Relaxed structures from a DFT study of these cases:
- an O vacancy with added H near the interface of amorphous Al2O3 on bixbyite In2O3(001)
- an O vacancy near the interface of amorphous Al2O3 on bixbyite In2O3(001)

They can include metastable forms and reference structures, such as a clean host or a free molecule. Learned potentials proposed many of the starting structures, and made any amorphous part.

A periodic cell (Al44HIn48O137, charge +3), relaxed in r2SCAN:
230
Lattice="10.1571 0 0 0 10.1571 0 0 0 26.5713" pbc="T T T"
O 6.525 4.05 0.109
O 1.996 4.542 0.297
O 3.899 9.478 0.344
In 2.7 7.78 0.945
In 7.899 2.707 1.101
In 0.101 4.976 1.073
In 7.618 7.764 1.131
In 0.232 9.842 1.055
In 5.312 0.58 1.235
In 2.723 2.791 1.231
In 5.362 5.438 1.246
O 9.332 1.251 2.086
O 1.211 6.445 2.146
O 6.324 9.104 2.126
O 4.219 4.041 2.226
O 4.018 6.798 2.334
O 1.731 9.174 2.408
O 3.678 1.34 2.539
O 8.759 4.143 2.473
O 6.803 6.35 2.516
O 9.086 8.67 2.462
O 6.522 1.752 2.615
O 1.393 3.631 2.688
In 7.837 0.131 3.297
In 2.664 5.253 3.296
In 0.487 7.772 3.631
In 5.522 7.769 3.642
In 4.927 2.679 3.738
In 9.984 2.681 3.658
In 2.665 0.161 3.966
In 7.797 5.231 4.03
O 1.344 1.703 4.834
O 6.442 3.69 4.812
O 9.114 6.817 4.794
O 4.009 8.728 4.763
O 6.797 9.206 4.844
O 8.743 1.272 4.863
O 3.655 4.145 4.902
O 1.735 6.356 4.896
O 6.321 6.449 5.229
O 1.254 9.114 5.208
O 4.091 1.341 5.271
O 9.207 4.037 5.254
In 0.148 0.498 6.191
In 2.68 2.705 6.187
In 7.773 2.703 6.184
In 5.218 4.905 6.195
In 0.156 5.596 6.186
In 2.667 7.789 6.193
In 7.759 7.787 6.163
In 5.22 9.966 6.162
O 6.315 1.369 7.156
O 1.256 4.062 7.191
O 4.095 6.438 7.187
O 9.19 9.123 7.174
O 6.78 4.119 7.545
O 8.736 6.367 7.546
O 1.699 1.291 7.605
O 9.095 1.734 7.634
O 6.406 8.75 7.595
O 3.631 9.203 7.577
O 4.004 3.651 7.664
O 1.355 6.853 7.699
In 7.72 0.18 8.319
In 2.681 5.227 8.369
In 0.47 2.733 8.71
In 5.553 2.696 8.721
In 4.882 7.783 8.69
In 9.93 7.782 8.727
In 7.754 5.244 9.038
In 2.669 0.179 9.101
O 6.408 6.824 9.831
O 6.78 1.274 9.924
O 9.097 3.679 9.858
O 3.67 6.309 9.94
O 8.643 9.202 9.87
O 4 1.735 9.953
O 1.697 4.166 9.979
O 1.276 8.784 10.083
O 6.332 4.062 10.282
O 9.184 6.458 10.335
O 4.045 9.125 10.348
O 1.219 1.385 10.37
In 10.06 10.112 11.126
In 7.724 2.74 11.24
In 2.7 7.68 11.162
In 7.709 7.784 11.25
In 5.205 0.52 11.274
In 2.652 2.733 11.3
In 0.108 4.91 11.262
In 5.259 5.59 11.255
O 4.123 4.053 12.225
O 6.292 9.136 12.227
O 9.117 1.413 12.354
O 1.238 6.55 12.408
O 6.361 1.817 12.622
O 8.697 4.164 12.601
O 6.743 6.393 12.617
O 9.165 8.8 12.563
O 1.327 3.745 12.728
O 3.963 6.911 12.704
O 3.5 1.317 12.834
In 7.655 0.145 13.413
In 2.72 5.282 13.383
In 4.895 2.775 13.845
In 9.921 2.812 13.86
In 0.242 7.681 13.881
In 5.506 7.76 13.918
In 7.775 5.292 14.137
In 2.522 0.353 14.387
O 0.808 9.419 14.791
O 3.732 4.324 14.877
O 8.794 6.969 14.884
O 6.924 8.995 14.891
O 4.005 9.019 14.975
O 0.997 1.702 15.149
O 6.638 3.572 15.076
H 2.815 7.647 15.065
O 5.67 1.237 15.187
O 8.583 1.185 15.152
O 2.116 6.954 15.223
O 9.268 4.188 15.293
O 6.04 6.139 15.297
Al 7.134 1.988 15.776
Al 10.027 0.332 15.989
Al 7.958 8.111 15.958
Al 4.71 0.089 16.107
O 3.257 1.148 16.282
Al 6.085 4.739 16.329
O 1.555 3.956 16.409
Al 3.191 4.612 16.517
Al 1.831 2.131 16.771
Al 10.075 4.669 16.75
O 9.213 9.062 16.81
Al 1.703 7.009 16.994
O 4.73 3.928 17.176
O 0.095 6.374 17.169
O 7.531 4.827 17.416
O 7.128 7.597 17.388
O 0.584 1.069 17.526
O 7.231 2.02 17.525
O 5.562 9.832 17.554
O 2.95 5.954 17.659
O 1.454 8.432 17.988
O 9.739 3.827 18.33
O 2.456 2.838 18.419
Al 7.645 6.288 18.424
Al 9.812 8.232 18.359
Al 7.977 3.346 18.484
Al 5.858 8.243 18.59
Al 6.476 0.768 18.71
Al 4.205 3.123 18.669
O 4.125 7.944 18.918
Al 0.75 0.726 19.288
O 4.973 1.696 19.372
Al 1.09 3.607 19.389
O 6.21 6.539 19.356
O 8.943 6.982 19.439
Al 2.61 8.707 19.353
Al 3.399 6.182 19.5
O 6.808 9.382 19.599
O 9.717 9.573 19.579
O 2.446 0.258 19.727
O 6.876 3.875 19.716
O 4.285 4.513 19.717
O 7.71 1.459 19.959
O 0.343 2.2 20.204
O 1.855 4.93 20.21
O 2.13 7.327 20.302
Al 5.987 5.31 20.624
Al 8.223 9.85 20.674
Al 3.975 0.97 20.812
Al 6.556 2.553 20.958
O 4.348 6.285 21.204
Al 8.618 6.804 21.276
O 3.154 2.455 21.519
Al 3.783 4.19 21.497
Al 9.364 2.283 21.645
O 5.6 1.211 21.74
O 7.367 5.677 21.706
Al 1.686 6.162 21.66
O 5.518 3.938 21.828
O 7.921 8.384 21.795
O 3.753 9.499 21.759
O 9.196 0.543 22.004
O 10.085 6.124 22.021
O 7.836 2.958 22.098
Al 4.03 7.724 22.219
O 0.219 3.418 22.541
O 2.548 4.674 22.664
O 1.51 0.981 22.932
Al 1.887 2.861 22.854
O 2.437 7.351 22.862
Al 6.989 4.224 23.12
Al 2.949 10.156 23.206
Al 0.029 0.071 23.405
Al 9.988 4.974 23.436
Al 6.981 8.299 23.361
Al 5.766 1.179 23.5
O 5.256 7.756 23.496
O 0.14 8.568 23.946
O 6.943 10.025 23.984
O 4.131 0.931 24.107
O 6.209 2.732 24.162
O 8.465 4.665 24.186
O 6.16 5.407 24.154
O 7.989 7.368 24.435
Al 1.787 7.707 24.549
O 1.726 3.158 24.624
O 0.906 5.876 24.567
O 2.521 9.357 24.657
O 9.526 1.072 24.769
Al 4.87 6.367 24.896
Al 2.376 4.892 25.193
O 4.155 4.595 25.313
Al 7.514 5.793 25.281
Al 7.963 0.368 25.38
O 3.17 6.814 25.449
Al 9.478 7.78 25.4
Al 0.507 2.262 25.575
Al 5.309 3.272 25.581
Al 3.255 0.481 25.753
O 6.055 6.745 26.289
O 0.91 8.077 26.321
O 8.644 9.161 26.305
O 4.251 2.014 26.427
O 1.621 1.174 26.529
O 6.968 1.191 26.508
O 8.823 6.349 26.548
O 9.629 3.238 26.555

A periodic cell (Al44HIn48O137, charge +3), relaxed in r2SCAN:
230
Lattice="10.1571 0 0 0 10.1571 0 0 0 26.5713" pbc="T T T"
O 6.521 4.047 0.12
O 1.992 4.556 0.293
O 3.892 9.482 0.344
In 2.693 7.785 0.944
In 7.893 2.708 1.105
In 0.094 4.98 1.067
In 7.607 7.768 1.127
In 0.225 9.85 1.054
In 5.303 0.584 1.235
In 2.714 2.799 1.223
In 5.349 5.438 1.237
O 9.321 1.254 2.092
O 1.197 6.45 2.147
O 6.313 9.107 2.128
O 4.207 4.047 2.226
O 4.005 6.801 2.332
O 1.718 9.176 2.41
O 3.664 1.344 2.537
O 8.75 4.149 2.475
O 6.788 6.355 2.514
O 9.072 8.675 2.46
O 6.51 1.753 2.618
O 1.382 3.632 2.684
In 7.823 0.132 3.298
In 2.649 5.257 3.292
In 0.466 7.774 3.628
In 5.505 7.772 3.639
In 4.909 2.682 3.735
In 9.97 2.688 3.657
In 2.645 0.168 3.963
In 7.779 5.236 4.027
O 1.323 1.706 4.837
O 6.421 3.697 4.807
O 9.091 6.827 4.801
O 3.988 8.732 4.761
O 6.779 9.21 4.849
O 8.725 1.274 4.865
O 3.633 4.149 4.9
O 1.71 6.356 4.896
O 6.3 6.455 5.231
O 1.225 9.118 5.207
O 4.069 1.347 5.271
O 9.185 4.042 5.254
In 0.122 0.499 6.194
In 2.656 2.711 6.184
In 7.749 2.705 6.178
In 5.192 4.911 6.19
In 0.13 5.604 6.186
In 2.637 7.793 6.185
In 7.732 7.791 6.171
In 5.196 9.97 6.159
O 6.294 1.37 7.151
O 1.23 4.068 7.189
O 4.059 6.44 7.179
O 9.166 9.126 7.203
O 6.755 4.12 7.534
O 1.667 1.294 7.603
O 9.066 1.738 7.638
O 8.711 6.372 7.554
O 6.374 8.756 7.607
O 3.59 9.21 7.567
O 3.976 3.66 7.661
O 1.325 6.868 7.708
In 7.695 0.184 8.325
In 2.648 5.231 8.369
In 0.444 2.739 8.707
In 5.525 2.696 8.708
In 4.826 7.788 8.679
In 9.897 7.776 8.751
In 7.731 5.236 9.03
In 2.624 0.173 9.097
O 6.354 6.811 9.796
O 6.743 1.268 9.919
O 3.961 1.729 9.919
O 9.079 3.687 9.858
O 3.621 6.316 9.938
O 8.614 9.212 9.915
O 1.66 4.173 9.981
O 1.215 8.768 10.153
O 6.318 4.059 10.264
O 3.983 9.116 10.336
O 1.182 1.373 10.366
O 9.136 6.465 10.357
In 7.713 2.732 11.214
In 5.227 5.577 11.232
In 2.663 7.67 11.199
In 7.594 7.798 11.206
In 10.035 10.102 11.167
In 5.14 0.522 11.256
In 2.622 2.719 11.281
In 0.08 4.924 11.282
O 4.116 4.018 12.165
O 6.202 9.15 12.231
O 9.079 1.367 12.366
O 1.224 6.543 12.499
O 6.328 1.845 12.581
O 8.679 4.127 12.6
O 6.712 6.394 12.599
O 8.959 8.777 12.634
O 1.308 3.721 12.71
O 3.959 6.878 12.682
O 3.498 1.294 12.802
In 7.506 0.222 13.447
In 2.754 5.222 13.355
H 8.861 8.164 13.412
In 4.896 2.752 13.835
In 9.926 2.798 13.869
In 5.444 7.756 13.937
In 7.782 5.318 14.103
In 2.566 0.301 14.384
In 0.655 7.327 14.377
O 8.809 7.122 14.688
O 3.763 4.22 14.815
O 0.857 9.321 14.783
O 6.907 8.991 14.889
O 4.085 9.091 14.945
O 1.033 1.648 15.114
O 6.695 3.593 15.079
O 5.765 1.241 15.154
O 8.623 1.213 15.153
O 9.358 4.31 15.232
O 6.082 6.152 15.286
O 2.255 6.431 15.41
Al 7.188 2.028 15.793
Al 7.973 8.138 15.939
Al 10.078 0.316 15.964
Al 4.775 0.117 16.088
O 3.325 1.18 16.255
Al 6.099 4.75 16.325
O 1.589 3.916 16.424
Al 3.146 4.794 16.369
Al 10.14 4.68 16.742
Al 1.895 2.134 16.77
O 9.241 9.067 16.786
O 4.691 4.023 17.131
O 0.105 6.425 17.094
Al 1.788 6.966 17.076
O 7.552 4.841 17.408
O 7.164 7.607 17.376
O 0.63 1.059 17.499
O 7.262 2.054 17.535
O 5.606 9.859 17.546
O 2.951 5.898 17.798
O 1.482 8.423 17.998
O 9.775 3.868 18.327
Al 9.832 8.25 18.347
Al 7.664 6.298 18.422
O 2.461 2.799 18.459
Al 8.012 3.379 18.492
Al 4.198 3.181 18.618
Al 5.885 8.266 18.585
Al 6.49 0.799 18.717
O 4.154 7.973 18.921
Al 0.777 0.746 19.271
O 4.989 1.749 19.35
Al 1.125 3.609 19.403
O 6.232 6.559 19.354
O 8.974 6.989 19.426
Al 2.632 8.71 19.374
Al 3.463 6.197 19.536
O 6.829 9.404 19.595
O 9.735 9.594 19.56
O 2.462 0.263 19.73
O 6.924 3.909 19.728
O 4.325 4.52 19.733
O 7.725 1.478 19.964
O 0.34 2.208 20.194
O 1.892 4.894 20.285
O 2.161 7.317 20.312
Al 6.008 5.326 20.631
Al 8.243 9.868 20.668
Al 3.985 0.996 20.791
Al 6.569 2.575 20.954
O 4.387 6.31 21.213
Al 8.638 6.816 21.272
O 3.16 2.456 21.533
Al 3.788 4.183 21.497
Al 9.374 2.294 21.644
O 5.607 1.227 21.726
O 7.385 5.698 21.714
Al 1.707 6.16 21.677
O 5.534 3.95 21.833
O 7.94 8.397 21.787
O 3.765 9.512 21.754
O 9.21 0.553 22.001
O 10.102 6.135 22.021
O 7.847 2.965 22.107
Al 4.045 7.743 22.226
O 0.234 3.43 22.542
O 2.592 4.677 22.714
O 1.514 0.993 22.938
Al 1.899 2.869 22.868
O 2.454 7.357 22.866
Al 6.993 4.227 23.126
Al 2.958 0.015 23.198
Al 0.035 0.08 23.406
Al 9.99 4.984 23.435
Al 6.994 8.309 23.351
Al 5.772 1.189 23.488
O 5.269 7.77 23.503
O 0.147 8.576 23.945
O 6.951 10.036 23.973
O 4.139 0.942 24.105
O 6.212 2.737 24.166
O 8.47 4.673 24.19
O 6.163 5.414 24.157
O 7.997 7.377 24.43
Al 1.793 7.717 24.546
O 1.728 3.16 24.637
O 0.909 5.886 24.565
O 2.528 9.367 24.648
O 9.525 1.077 24.769
Al 4.875 6.378 24.898
Al 2.383 4.898 25.184
O 4.166 4.606 25.343
Al 7.52 5.807 25.276
Al 7.96 0.375 25.377
O 3.175 6.823 25.447
Al 9.483 7.789 25.398
Al 0.504 2.264 25.578
Al 5.312 3.272 25.587
Al 3.255 0.486 25.749
O 6.061 6.753 26.29
O 0.913 8.087 26.319
O 8.643 9.167 26.304
O 4.247 2.016 26.428
O 1.617 1.176 26.531
O 6.963 1.191 26.51
O 8.824 6.358 26.546
O 9.624 3.237 26.56

A periodic cell (Al44HIn48O137, charge +3), relaxed in HSE06:
230
Lattice="10.1571 0 0 0 10.1571 0 0 0 26.5713" pbc="T T T"
O 6.478 4.011 0.161
O 1.978 4.514 0.291
O 3.89 9.489 0.362
In 2.702 7.787 0.953
In 7.893 2.7 1.111
In 0.101 4.966 1.08
In 7.631 7.767 1.145
In 0.234 9.846 1.072
In 5.314 0.577 1.241
In 2.73 2.792 1.244
In 5.375 5.439 1.268
O 9.333 1.25 2.102
O 6.333 9.101 2.133
O 4.214 4.052 2.243
O 1.213 6.435 2.155
O 4.023 6.801 2.337
O 1.732 9.175 2.42
O 8.765 4.137 2.48
O 6.813 6.354 2.526
O 9.093 8.674 2.476
O 3.686 1.345 2.553
O 6.52 1.738 2.626
O 1.403 3.627 2.701
In 7.843 0.134 3.307
In 2.668 5.251 3.304
In 0.5 7.771 3.635
In 5.535 7.772 3.648
In 4.936 2.684 3.743
In 9.996 2.677 3.664
In 2.68 0.162 3.974
In 7.814 5.231 4.036
O 1.362 1.703 4.847
O 6.457 3.691 4.817
O 9.133 6.813 4.798
O 4.03 8.734 4.771
O 8.763 1.274 4.87
O 3.672 4.146 4.914
O 1.751 6.362 4.899
O 6.811 9.204 4.851
O 6.342 6.449 5.23
O 1.277 9.116 5.214
O 4.111 1.342 5.278
O 9.221 4.04 5.255
In 0.173 0.503 6.196
In 2.702 2.705 6.194
In 7.794 2.705 6.186
In 5.239 4.907 6.195
In 0.177 5.594 6.185
In 2.691 7.793 6.196
In 7.78 7.787 6.162
In 5.242 9.971 6.167
O 6.344 1.37 7.165
O 1.28 4.065 7.196
O 4.118 6.44 7.186
O 9.213 9.127 7.172
O 6.803 4.121 7.546
O 8.765 6.374 7.544
O 1.725 1.297 7.621
O 9.125 1.738 7.634
O 6.435 8.759 7.596
O 3.662 9.204 7.587
O 4.031 3.654 7.669
O 1.381 6.851 7.691
In 7.755 0.182 8.315
In 2.707 5.231 8.362
In 0.498 2.735 8.718
In 5.582 2.704 8.72
In 4.918 7.782 8.683
In 9.967 7.79 8.713
In 7.788 5.243 9.033
In 2.706 0.194 9.113
O 6.445 6.821 9.828
O 6.821 1.284 9.916
O 9.13 3.687 9.868
O 3.706 6.32 9.927
O 8.692 9.211 9.869
O 4.037 1.745 9.981
O 1.724 4.172 9.972
O 1.322 8.802 10.063
O 6.364 4.058 10.281
O 9.227 6.457 10.31
O 1.257 1.396 10.393
O 4.084 9.136 10.351
In 2.734 7.684 11.146
In 10.105 10.108 11.13
In 5.272 0.513 11.244
In 7.754 2.744 11.244
In 5.282 5.586 11.235
In 7.785 7.773 11.233
In 2.681 2.778 11.309
In 0.153 4.93 11.26
O 4.132 4.1 12.241
O 6.369 9.129 12.195
O 9.148 1.418 12.361
O 1.283 6.586 12.357
O 6.377 1.796 12.62
O 8.721 4.175 12.597
O 6.804 6.364 12.576
O 9.247 8.79 12.576
O 1.352 3.791 12.741
O 4.019 6.949 12.699
O 3.494 1.354 12.864
In 7.722 0.117 13.398
In 2.721 5.384 13.471
In 4.913 2.802 13.815
In 9.933 2.863 13.844
In 5.624 7.699 13.83
In 0.342 7.654 13.955
In 7.81 5.292 14.146
In 2.434 0.508 14.371
O 8.791 7.001 14.847
O 0.844 9.46 14.813
O 3.732 4.296 14.881
O 6.9 8.982 14.866
O 3.994 9.034 15.007
O 6.639 3.544 15.072
O 8.544 1.146 15.163
O 5.608 1.239 15.202
O 0.927 1.755 15.181
O 2.002 6.809 15.161
H 3.363 8.324 15.239
O 9.269 4.205 15.298
O 6.062 6.106 15.255
Al 7.101 1.954 15.777
Al 7.944 8.106 15.947
Al 10.002 0.327 16.007
Al 4.659 0.162 16.179
O 3.183 1.143 16.286
Al 6.064 4.716 16.308
O 1.533 3.959 16.45
Al 3.166 4.632 16.501
Al 1.778 2.154 16.812
Al 10.055 4.685 16.769
O 9.202 9.044 16.8
Al 1.668 6.977 16.895
O 4.703 3.933 17.176
O 0.039 6.391 17.215
O 7.498 4.824 17.411
O 7.093 7.592 17.371
O 0.553 1.062 17.539
O 7.207 2.01 17.529
O 2.924 5.966 17.64
O 5.526 9.843 17.576
O 1.459 8.403 17.931
O 9.711 3.824 18.335
Al 9.825 8.177 18.336
O 2.434 2.82 18.442
Al 7.623 6.29 18.414
Al 7.947 3.351 18.474
Al 5.843 8.235 18.599
Al 6.459 0.771 18.735
Al 4.182 3.131 18.673
O 4.112 7.937 18.91
Al 0.73 0.706 19.296
Al 2.584 8.688 19.312
O 4.947 1.699 19.375
Al 1.066 3.599 19.399
O 6.198 6.539 19.357
O 8.911 6.973 19.442
Al 3.366 6.181 19.484
O 6.8 9.377 19.592
O 9.713 9.538 19.563
O 2.425 0.233 19.718
O 6.856 3.865 19.717
O 4.268 4.521 19.712
O 7.691 1.448 19.977
O 0.318 2.187 20.201
O 1.839 4.93 20.199
O 2.108 7.327 20.287
Al 5.966 5.309 20.622
Al 8.225 9.831 20.664
Al 3.949 0.971 20.818
Al 6.534 2.555 20.966
O 4.319 6.285 21.199
Al 8.598 6.795 21.272
O 3.129 2.459 21.513
Al 3.759 4.197 21.487
Al 9.337 2.271 21.641
O 5.571 1.222 21.746
O 7.348 5.67 21.704
Al 1.675 6.166 21.652
O 5.495 3.945 21.827
O 7.906 8.378 21.794
O 3.741 9.506 21.773
O 9.197 0.529 21.997
O 10.074 6.125 22.014
O 7.814 2.951 22.106
Al 4.014 7.726 22.218
O 0.196 3.413 22.527
O 2.519 4.673 22.65
Al 1.863 2.862 22.846
O 1.505 0.982 22.943
O 2.425 7.352 22.86
Al 6.982 4.231 23.122
Al 2.945 0.005 23.219
Al 0.025 0.075 23.411
Al 9.993 4.975 23.428
Al 6.966 8.312 23.359
Al 5.752 1.191 23.505
O 5.249 7.75 23.488
O 0.144 8.577 23.96
O 6.931 10.036 23.987
O 4.122 0.937 24.122
O 6.195 2.74 24.173
O 8.464 4.692 24.177
O 6.162 5.411 24.168
O 7.985 7.405 24.441
O 1.695 3.167 24.613
O 0.908 5.879 24.565
Al 1.788 7.706 24.553
O 2.525 9.356 24.666
O 9.516 1.074 24.771
Al 4.863 6.356 24.908
Al 2.361 4.886 25.195
O 4.14 4.593 25.295
Al 7.522 5.835 25.261
Al 7.957 0.368 25.384
Al 9.482 7.801 25.411
O 3.168 6.814 25.463
Al 0.498 2.266 25.583
Al 5.292 3.273 25.591
Al 3.246 0.484 25.765
O 6.056 6.729 26.297
O 0.913 8.086 26.336
O 8.648 9.172 26.323
O 4.239 2.013 26.44
O 1.611 1.181 26.538
O 6.968 1.18 26.524
O 8.822 6.363 26.546
O 9.613 3.235 26.565

A periodic cell (Al44HIn48O137, charge +3), relaxed in HSE06:
230
Lattice="10.1571 0 0 0 10.1571 0 0 0 26.5713" pbc="T T T"
O 6.476 4.008 0.163
O 1.978 4.514 0.294
O 3.888 9.489 0.361
In 2.7 7.787 0.954
In 7.891 2.697 1.111
In 0.099 4.963 1.082
In 7.628 7.764 1.144
In 0.23 9.847 1.073
In 5.311 0.576 1.24
In 2.726 2.789 1.245
In 5.37 5.436 1.266
O 9.327 1.248 2.102
O 6.327 9.098 2.13
O 4.208 4.05 2.243
O 1.207 6.433 2.155
O 4.018 6.797 2.336
O 1.725 9.171 2.418
O 8.759 4.136 2.48
O 6.807 6.352 2.525
O 9.087 8.673 2.475
O 3.678 1.341 2.551
O 6.513 1.736 2.626
O 1.394 3.624 2.699
In 7.834 0.13 3.306
In 2.66 5.248 3.304
In 0.488 7.766 3.634
In 5.525 7.769 3.646
In 4.925 2.679 3.743
In 9.986 2.676 3.664
In 2.668 0.158 3.973
In 7.801 5.227 4.036
O 1.348 1.696 4.843
O 6.443 3.688 4.815
O 9.118 6.809 4.8
O 4.014 8.727 4.769
O 6.798 9.2 4.847
O 8.749 1.271 4.867
O 3.658 4.14 4.912
O 1.735 6.354 4.9
O 6.326 6.444 5.229
O 1.261 9.11 5.21
O 4.095 1.337 5.274
O 9.206 4.035 5.256
In 0.153 0.493 6.192
In 2.685 2.699 6.192
In 7.776 2.7 6.184
In 5.221 4.902 6.195
In 0.159 5.591 6.187
In 2.67 7.785 6.194
In 7.762 7.783 6.162
In 5.223 9.964 6.163
O 6.324 1.365 7.157
O 1.263 4.059 7.194
O 4.095 6.432 7.188
O 9.192 9.12 7.171
O 6.782 4.115 7.544
O 8.742 6.366 7.547
O 1.703 1.287 7.611
O 9.102 1.729 7.63
O 6.408 8.752 7.591
O 3.636 9.195 7.579
O 4.01 3.649 7.667
O 1.356 6.846 7.697
In 7.726 0.178 8.312
In 2.685 5.222 8.367
In 0.475 2.728 8.707
In 5.56 2.696 8.718
In 4.889 7.778 8.682
In 9.934 7.777 8.722
In 7.76 5.24 9.033
In 2.676 0.176 9.102
O 6.414 6.819 9.825
O 6.787 1.28 9.914
O 9.102 3.679 9.855
O 3.679 6.306 9.934
O 8.652 9.2 9.859
O 4.006 1.728 9.957
O 1.699 4.16 9.976
O 1.286 8.782 10.086
O 6.341 4.062 10.277
O 9.19 6.454 10.329
O 4.051 9.124 10.342
O 1.223 1.379 10.368
In 2.713 7.676 11.15
In 10.059 10.112 11.113
In 7.727 2.742 11.238
In 5.269 5.588 11.247
In 7.716 7.782 11.241
In 5.223 0.516 11.257
In 2.655 2.729 11.297
In 0.111 4.907 11.254
O 4.128 4.054 12.218
O 6.309 9.141 12.211
O 9.117 1.413 12.347
O 1.254 6.557 12.412
O 9.173 8.802 12.544
O 6.358 1.81 12.61
O 8.704 4.164 12.596
O 6.747 6.393 12.605
O 1.328 3.753 12.715
O 3.972 6.911 12.693
O 3.49 1.333 12.846
In 7.663 0.143 13.403
In 2.732 5.281 13.366
In 4.897 2.769 13.836
In 9.929 2.816 13.85
In 0.246 7.692 13.868
In 5.513 7.759 13.907
In 7.782 5.294 14.13
In 2.529 0.359 14.394
O 0.811 9.433 14.759
O 3.729 4.334 14.87
O 8.806 6.968 14.861
O 6.936 8.983 14.868
O 4.016 9.03 14.964
O 8.575 1.179 15.147
O 0.99 1.703 15.143
O 6.634 3.569 15.069
H 2.807 7.652 15.089
O 5.669 1.243 15.188
O 2.107 6.968 15.24
O 9.264 4.177 15.283
O 6.061 6.137 15.282
Al 7.134 1.988 15.776
Al 7.963 8.1 15.944
Al 10.03 0.33 15.973
Al 4.712 0.092 16.103
O 3.254 1.147 16.273
Al 6.079 4.738 16.316
O 1.552 3.948 16.405
Al 3.184 4.612 16.511
Al 10.07 4.656 16.74
Al 1.828 2.127 16.766
O 9.222 9.054 16.791
Al 1.685 6.994 17.005
O 4.723 3.933 17.171
O 0.082 6.356 17.16
O 7.518 4.832 17.413
O 7.13 7.605 17.381
O 0.59 1.057 17.516
O 7.229 2.022 17.527
O 5.557 9.838 17.554
O 2.94 5.947 17.66
O 1.439 8.412 18.004
O 9.73 3.821 18.32
O 2.452 2.835 18.413
Al 7.643 6.296 18.417
Al 9.797 8.247 18.357
Al 7.966 3.359 18.474
Al 5.854 8.247 18.587
Al 6.468 0.773 18.716
Al 4.199 3.126 18.666
O 4.122 7.942 18.912
Al 0.75 0.727 19.281
O 4.963 1.701 19.375
Al 1.086 3.608 19.379
O 6.21 6.542 19.35
O 8.936 6.992 19.434
Al 2.607 8.7 19.356
Al 3.395 6.179 19.501
O 6.803 9.385 19.594
O 9.706 9.586 19.57
O 2.439 0.249 19.728
O 6.877 3.874 19.718
O 4.284 4.513 19.715
O 7.697 1.455 19.974
O 0.335 2.202 20.193
O 1.851 4.934 20.195
O 2.144 7.326 20.315
Al 5.987 5.314 20.621
Al 8.218 9.856 20.672
Al 3.968 0.976 20.819
Al 6.549 2.558 20.963
O 4.347 6.282 21.202
Al 8.615 6.809 21.273
O 3.147 2.458 21.519
Al 3.78 4.191 21.49
Al 9.354 2.282 21.637
O 5.587 1.222 21.748
O 7.366 5.682 21.701
Al 1.69 6.158 21.661
O 5.516 3.946 21.827
O 7.917 8.39 21.793
O 3.749 9.504 21.768
O 9.201 0.544 22.003
O 10.087 6.13 22.014
O 7.829 2.958 22.105
Al 4.024 7.723 22.219
O 0.209 3.42 22.529
O 2.536 4.672 22.646
Al 1.875 2.865 22.847
O 1.512 0.985 22.942
O 2.44 7.345 22.869
Al 6.99 4.229 23.124
Al 2.952 0.005 23.215
Al 0.03 0.08 23.411
Al 9.997 4.979 23.428
Al 6.973 8.315 23.357
Al 5.76 1.192 23.506
O 5.257 7.753 23.49
O 0.149 8.58 23.958
O 6.938 10.037 23.987
O 4.13 0.936 24.119
O 6.201 2.741 24.174
O 8.47 4.693 24.179
O 6.167 5.412 24.165
O 7.991 7.405 24.439
O 1.704 3.167 24.615
O 0.916 5.877 24.563
Al 1.794 7.707 24.556
O 2.529 9.358 24.663
O 9.521 1.075 24.774
Al 4.867 6.357 24.908
Al 2.366 4.887 25.2
O 4.144 4.594 25.296
Al 7.526 5.838 25.259
Al 7.961 0.369 25.385
Al 9.486 7.804 25.41
O 3.173 6.815 25.469
Al 0.501 2.269 25.583
Al 5.294 3.271 25.592
Al 3.248 0.485 25.763
O 6.061 6.727 26.297
O 0.916 8.086 26.333
O 8.651 9.172 26.323
O 4.238 2.012 26.438
O 1.612 1.181 26.538
O 6.968 1.179 26.522
O 8.824 6.365 26.545
O 9.613 3.234 26.566
